Relaxed structures: Pnma LaBO3(011) on Pmc21 ScAlN2(100) [wurtzite (11-20)]

1 cell of LaBO3(011) on 2 of ScAlN2(100), with [100] along [010]; the film is strained by +1.9% and +1.8% in the plane and −1.2% along its normal. The learned potential PET-MAD placed the film on the substrate, for up to three pairs of terminations. DFT then relaxed up to 6 Å on each side of the interface, with the rest of the substrate held and the rest of the film rigid, and the same atoms of each slab alone.

The interface (24 Al, 20 B, 20 La, 48 N, 60 O and 24 Sc atoms), relaxed in r2SCAN+rVV10:
196
Lattice="0 5.9155 0 -9.8678 0 0 0 0 53.76" pbc="T T F"
N -7.95 2.082 6.913
N -3.016 2.082 6.913
N -5.483 3.836 6.913
N -0.549 3.836 6.913
Al -9.702 2.229 7.222
Al -4.768 2.229 7.222
Al -7.235 3.689 7.222
Al -2.301 3.689 7.222
Sc -7.413 1.004 8.53
Sc -2.479 1.004 8.53
Sc -4.945 4.914 8.532
Sc -0.011 4.914 8.532
N -5.269 1.103 8.617
N -0.335 1.103 8.617
N -7.736 4.816 8.617
N -2.802 4.816 8.617
N -7.897 2.114 10.22
N -2.963 2.114 10.22
N -5.431 3.802 10.219
N -0.497 3.802 10.219
Al -9.78 2.025 10.272
Al -4.846 2.025 10.272
Al -7.314 3.891 10.271
Al -2.38 3.891 10.271
Sc -7.404 1.038 11.899
Sc -2.47 1.038 11.899
N -5.242 1.085 11.899
N -0.308 1.085 11.899
N -7.709 4.83 11.899
N -2.775 4.83 11.899
Sc -4.937 4.878 11.899
Sc -0.003 4.878 11.899
Al -9.776 2.013 13.56
Al -4.842 2.013 13.56
N -7.898 2.132 13.56
N -2.964 2.132 13.56
N -5.431 3.784 13.56
N -0.497 3.784 13.56
Al -7.309 3.903 13.56
Al -2.375 3.903 13.56
Sc -7.404 1.038 15.22
Sc -2.47 1.038 15.22
N -5.242 1.085 15.22
N -0.308 1.085 15.22
N -7.709 4.83 15.22
N -2.775 4.83 15.22
Sc -4.937 4.878 15.22
Sc -0.003 4.878 15.22
Al -9.776 2.013 16.881
Al -4.842 2.013 16.881
N -7.898 2.132 16.881
N -2.964 2.132 16.881
N -5.431 3.784 16.881
N -0.497 3.784 16.881
Al -7.309 3.903 16.881
Al -2.375 3.903 16.881
Sc -7.404 1.038 18.542
Sc -2.47 1.038 18.542
N -5.242 1.085 18.542
N -0.308 1.085 18.542
N -7.709 4.83 18.542
N -2.775 4.83 18.542
Sc -4.937 4.878 18.542
Sc -0.003 4.878 18.542
Al -9.776 2.013 20.203
Al -4.842 2.013 20.203
N -7.898 2.132 20.203
N -2.964 2.132 20.203
N -5.431 3.784 20.203
N -0.497 3.784 20.203
Al -7.309 3.903 20.203
Al -2.375 3.903 20.203
N -2.863 4.864 21.751
Sc -2.509 1.038 21.891
Sc -7.412 1.051 21.86
N -5.265 1.11 21.878
N -0.316 1.092 21.855
N -7.656 4.828 21.854
Sc -9.818 4.897 21.853
Sc -5.016 4.879 21.915
Al -9.763 2.089 23.449
Al -2.394 3.989 23.364
Al -4.891 2.055 23.524
N -3.023 2.236 23.525
N -0.541 3.83 23.479
N -7.871 2.107 23.574
Al -7.369 3.918 23.587
N -5.46 3.855 23.726
N -2.68 5.148 24.8
N -8.168 4.892 24.958
Sc -7.373 0.766 25.082
N -0.374 1.27 25.092
N -5.167 0.992 25.156
Sc -2.534 1.22 25.186
Sc -0.351 5.125 25.16
Sc -4.638 4.884 25.35
La -9.668 2.362 27.023
O -2.462 2.44 26.999
O -7.441 1.315 27.107
O -5.828 4.149 27.176
La -5.017 1.813 27.386
O -1.017 5.451 27.413
O -3.484 5.737 27.6
O -8.2 4.188 27.96
B -6.866 3.945 28.082
B -2.19 5.707 28.082
B -2.387 2.754 28.326
B -7.517 0.886 28.422
O -1.185 2.932 28.972
O -6.368 0.494 29.077
O -8.667 1.107 29.111
O -3.505 2.781 29.122
O -6.431 3.346 29.279
O -2.095 5.895 29.484
La -9.696 4.918 29.708
La -4.544 4.873 29.758
La -2.059 1.881 31.143
O -4.56 0.983 31.239
La -7.006 1.946 31.157
O -9.5 2.933 31.238
O -3.216 3.948 31.831
O -8.151 5.783 31.826
O -5.598 3.961 31.912
O -0.664 5.896 31.9
B -9.315 5.886 32.55
B -4.541 0.938 32.614
B -9.475 2.926 32.609
B -4.38 3.897 32.556
O -3.325 0.922 33.266
O -5.705 1.042 33.335
O -8.257 2.866 33.254
O -0.772 2.873 33.332
O -4.343 3.912 33.928
O -9.289 5.831 33.922
La -6.846 4.854 34.009
La -1.912 4.925 34.017
La -9.2 1.897 35.438
La -4.265 1.966 35.443
O -1.822 0.994 35.53
O -6.769 2.91 35.526
O -0.474 3.948 36.12
O -5.409 5.783 36.116
O -2.857 3.961 36.201
O -7.79 5.896 36.189
B -1.638 3.897 36.845
B -6.573 5.886 36.839
B -1.799 0.938 36.903
B -6.733 2.926 36.898
O -5.515 2.866 37.543
O -0.583 0.922 37.555
O -2.963 1.042 37.624
O -7.898 2.873 37.621
O -1.601 3.912 38.217
O -6.547 5.831 38.211
La -9.038 4.925 38.306
La -4.104 4.854 38.298
La -6.458 1.897 39.727
La -1.523 1.966 39.732
O -8.948 0.994 39.819
O -4.027 2.91 39.815
O -7.6 3.948 40.409
O -2.668 5.783 40.405
O -0.115 3.961 40.49
O -5.048 5.896 40.478
B -8.764 3.897 41.134
B -3.831 5.886 41.128
B -8.925 0.938 41.192
B -3.992 2.926 41.187
O -7.709 0.922 41.844
O -2.774 2.866 41.832
O -0.221 1.042 41.913
O -5.156 2.873 41.91
O -8.727 3.942 42.504
O -3.796 5.82 42.497
La -1.364 4.835 42.595
La -6.297 4.945 42.604
La -3.724 1.911 44.024
La -8.659 1.953 44.023
O -6.173 1.006 44.078
O -1.246 2.877 44.074
O -7.29 3.916 44.826
O -4.916 3.959 44.786
O -9.85 5.818 44.775
O -2.358 5.862 44.821
B -6.155 0.909 45.469
B -1.225 2.959 45.466
B -6.092 3.95 45.531
B -1.157 5.83 45.523
O -7.384 0.888 46.086
O -4.91 0.889 46.059
O -9.846 2.97 46.05
O -2.453 2.972 46.083
La -8.588 4.879 46.64
La -3.655 4.901 46.643
O -6.079 4.171 46.866
O -1.141 5.613 46.859

The strained slab of Pnma LaBO3(011) alone (20 B, 20 La and 60 O atoms), relaxed in r2SCAN+rVV10:
100
Lattice="0 5.9155 0 -9.8678 0 0 0 0 33.6" pbc="T T F"
O -7.222 1.246 6.829
O -2.287 2.687 6.823
La -4.718 1.946 7.054
La -9.65 1.985 7.057
O -3.447 0.025 7.599
O -0.978 0.037 7.564
O -8.38 3.909 7.606
O -5.912 3.896 7.561
B -2.201 0.017 8.188
B -7.21 1.024 8.167
B -2.277 2.906 8.161
B -7.132 3.908 8.19
O -8.38 1.037 8.918
O -6.016 0.971 8.875
O -3.449 2.894 8.908
O -1.085 2.954 8.872
O -7.103 3.963 9.583
La -9.565 4.903 9.65
La -4.63 4.944 9.648
O -2.179 5.862 9.58
La -2.07 1.913 11.079
La -7.003 2.017 11.087
O -4.567 1.032 11.17
O -9.504 2.918 11.165
O -0.658 0.013 11.828
O -5.593 3.994 11.84
O -3.21 3.981 11.759
O -8.145 5.816 11.754
B -9.309 0.003 12.478
B -4.535 0.97 12.542
B -9.469 2.959 12.537
B -4.374 3.929 12.484
O -3.319 0.955 13.194
O -8.252 2.899 13.182
O -5.699 1.075 13.263
O -0.766 2.906 13.26
O -9.283 5.864 13.85
O -4.338 3.945 13.856
La -6.841 4.886 13.937
La -1.907 4.958 13.945
La -9.194 1.93 15.366
La -4.259 1.998 15.371
O -1.816 1.026 15.458
O -6.764 2.942 15.454
O -0.468 3.981 16.048
O -5.404 5.816 16.044
O -7.784 0.013 16.117
O -2.851 3.994 16.129
B -6.567 0.003 16.767
B -1.793 0.97 16.831
B -6.728 2.959 16.826
B -1.632 3.929 16.773
O -0.577 0.955 17.483
O -7.892 2.906 17.549
O -5.51 2.899 17.471
O -2.957 1.075 17.552
O -1.596 3.945 18.145
O -6.542 5.864 18.139
La -4.099 4.886 18.226
La -9.033 4.958 18.234
O -8.942 1.026 19.747
La -6.452 1.93 19.655
La -1.518 1.998 19.66
O -4.022 2.942 19.743
O -7.594 3.981 20.337
O -2.662 5.816 20.332
O -5.042 0.013 20.406
O -0.109 3.994 20.418
B -3.826 0.003 21.056
B -8.919 0.97 21.12
B -3.986 2.959 21.115
B -8.758 3.929 21.062
O -7.703 0.955 21.772
O -0.216 1.075 21.841
O -5.151 2.906 21.838
O -2.768 2.899 21.76
O -8.722 3.974 22.432
O -3.79 5.853 22.425
La -1.358 4.868 22.523
La -6.292 4.978 22.532
O -6.167 1.039 24.006
La -3.719 1.944 23.952
La -8.654 1.986 23.951
O -1.24 2.91 24.001
O -4.91 3.992 24.714
O -9.845 5.851 24.703
O -2.352 5.895 24.749
O -7.285 3.949 24.754
B -6.15 0.942 25.397
B -1.22 2.992 25.394
B -6.086 3.982 25.459
B -1.152 5.862 25.451
O -7.378 0.921 26.014
O -4.905 0.922 25.987
O -9.841 3.002 25.978
O -2.447 3.004 26.011
La -8.582 4.912 26.568
La -3.649 4.934 26.571
O -6.073 4.204 26.794
O -1.135 5.646 26.787

The interface (24 Al, 20 B, 20 La, 48 N, 60 O and 24 Sc atoms), relaxed in r2SCAN+rVV10:
196
Lattice="0 5.9155 0 -9.8678 0 0 0 0 53.76" pbc="T T F"
Sc -7.434 1.011 6.748
Sc -2.5 1.011 6.748
Sc -4.967 4.91 6.75
Sc -0.033 4.91 6.75
N -5.326 0.983 6.884
N -0.392 0.983 6.884
N -7.79 4.938 6.884
N -2.856 4.938 6.884
Al -9.816 1.985 8.428
Al -4.882 1.985 8.428
N -7.916 2.125 8.386
N -2.982 2.125 8.386
N -5.446 3.794 8.386
N -0.512 3.794 8.386
Al -7.347 3.933 8.428
Al -2.413 3.933 8.428
Sc -7.414 1.039 10.089
Sc -2.48 1.039 10.089
N -5.247 1.086 10.115
N -0.313 1.086 10.115
N -7.714 4.832 10.115
N -2.78 4.832 10.115
Sc -4.944 4.878 10.091
Sc -0.01 4.878 10.091
Al -9.776 2.013 11.753
Al -4.842 2.013 11.753
N -7.898 2.132 11.753
N -2.964 2.132 11.753
N -5.431 3.784 11.753
N -0.497 3.784 11.753
Al -7.309 3.903 11.753
Al -2.375 3.903 11.753
Sc -7.404 1.038 13.414
Sc -2.47 1.038 13.414
N -5.242 1.085 13.414
N -0.308 1.085 13.414
N -7.709 4.83 13.414
N -2.775 4.83 13.414
Sc -4.937 4.878 13.414
Sc -0.003 4.878 13.414
Al -9.776 2.013 15.074
Al -4.842 2.013 15.074
N -7.898 2.132 15.074
N -2.964 2.132 15.074
N -5.431 3.784 15.074
N -0.497 3.784 15.074
Al -7.309 3.903 15.074
Al -2.375 3.903 15.074
Sc -7.404 1.038 16.735
Sc -2.47 1.038 16.735
N -5.242 1.085 16.735
N -0.308 1.085 16.735
N -7.709 4.83 16.735
N -2.775 4.83 16.735
Sc -4.937 4.878 16.735
Sc -0.003 4.878 16.735
Al -9.776 2.013 18.396
Al -4.842 2.013 18.396
N -7.898 2.132 18.396
N -2.964 2.132 18.396
N -5.431 3.784 18.396
N -0.497 3.784 18.396
Al -7.309 3.903 18.396
Al -2.375 3.903 18.396
Sc -7.404 1.038 20.057
Sc -2.47 1.038 20.057
N -5.242 1.085 20.057
N -0.308 1.085 20.057
N -7.709 4.83 20.057
N -2.775 4.83 20.057
Sc -4.937 4.878 20.057
Sc -0.003 4.878 20.057
Al -9.778 2.013 21.698
Al -4.842 2.019 21.733
N -7.884 2.098 21.741
N -2.961 2.116 21.725
N -5.425 3.792 21.715
N -0.483 3.791 21.712
Al -7.301 3.878 21.679
Al -2.362 3.883 21.684
N -0.383 1.09 23.325
N -7.743 4.795 23.328
Sc -7.32 0.953 23.369
Sc -2.545 0.994 23.397
N -5.197 1.082 23.434
N -2.764 4.793 23.36
Sc -4.914 4.863 23.433
Sc -0.023 4.914 23.404
Al -7.235 3.655 24.717
Al -9.705 2.147 24.752
Al -2.253 3.675 24.763
N -7.919 1.994 25.012
N -5.494 3.798 24.98
N -0.489 3.785 24.978
Al -4.803 2.139 25.125
N -2.956 2.059 25.08
O -5.117 1.613 26.872
O -0.134 0.291 27.097
La -7.586 0.879 27.262
La -2.505 0.914 27.261
O -3.775 4.864 27.719
O -6.251 4.883 27.847
O -8.704 2.905 27.86
O -1.302 2.885 27.898
B -5.077 1.871 28.261
B -4.984 4.867 28.373
B -0.132 5.891 28.439
B -0.057 2.881 28.477
O -3.894 1.923 28.942
O -6.227 1.874 28.997
O -8.816 5.799 29.135
O -1.293 5.859 29.18
O -4.92 4.826 29.774
O -0.032 2.89 29.869
La -2.493 3.834 29.864
La -7.421 3.879 29.861
La -4.857 0.832 31.286
La -9.793 0.938 31.317
O -2.448 1.838 31.378
O -7.346 5.892 31.387
O -6.002 2.906 31.975
O -1.07 4.741 31.97
O -3.45 4.854 32.044
O -8.385 2.919 32.056
B -7.166 2.855 32.7
B -2.233 4.844 32.694
B -2.394 1.884 32.753
B -7.327 5.811 32.758
O -1.176 1.824 33.398
O -6.111 5.796 33.41
O -8.491 0 33.479
O -3.559 1.831 33.476
O -7.13 2.87 34.072
O -2.208 4.789 34.066
La -9.633 3.812 34.153
La -4.699 3.883 34.161
La -7.052 0.924 35.587
La -2.118 0.855 35.582
O -9.556 1.868 35.67
O -4.609 5.867 35.674
O -5.643 2.919 36.345
O -3.261 2.906 36.264
O -8.196 4.741 36.26
O -0.709 4.854 36.333
B -9.52 1.884 37.042
B -4.425 2.855 36.989
B -9.36 4.844 36.983
B -4.585 5.811 37.047
O -8.302 1.824 37.687
O -3.37 5.796 37.699
O -5.75 0 37.768
O -0.817 1.831 37.765
O -4.388 2.87 38.361
La -6.891 3.812 38.442
La -1.957 3.883 38.45
O -9.334 4.789 38.355
La -9.245 0.855 39.871
La -4.31 0.924 39.876
O -6.814 1.868 39.959
O -1.867 5.867 39.963
O -5.454 4.741 40.548
O -2.901 2.919 40.634
O -0.519 2.906 40.553
O -7.835 4.854 40.622
B -6.778 1.884 41.331
B -1.683 2.855 41.278
B -6.618 4.844 41.272
B -1.844 5.811 41.336
O -5.56 1.824 41.976
O -0.628 5.796 41.988
O -3.008 0 42.057
O -7.943 1.831 42.054
O -1.646 2.9 42.648
O -6.583 4.778 42.641
La -4.15 3.793 42.739
La -9.084 3.903 42.748
La -6.511 0.869 44.168
La -1.578 0.911 44.167
O -4.033 1.835 44.217
O -8.959 5.88 44.222
O -7.702 2.917 44.93
O -2.769 4.776 44.919
O -0.209 2.874 44.97
O -5.144 4.821 44.965
B -4.012 1.918 45.61
B -8.942 5.783 45.613
B -8.879 2.908 45.675
B -3.944 4.787 45.667
O -5.239 1.93 46.227
O -2.765 1.928 46.194
O -7.697 5.763 46.203
O -0.302 5.762 46.23
La -1.507 3.837 46.784
La -6.441 3.859 46.787
O -8.865 3.129 47.01
O -3.927 4.571 47.003
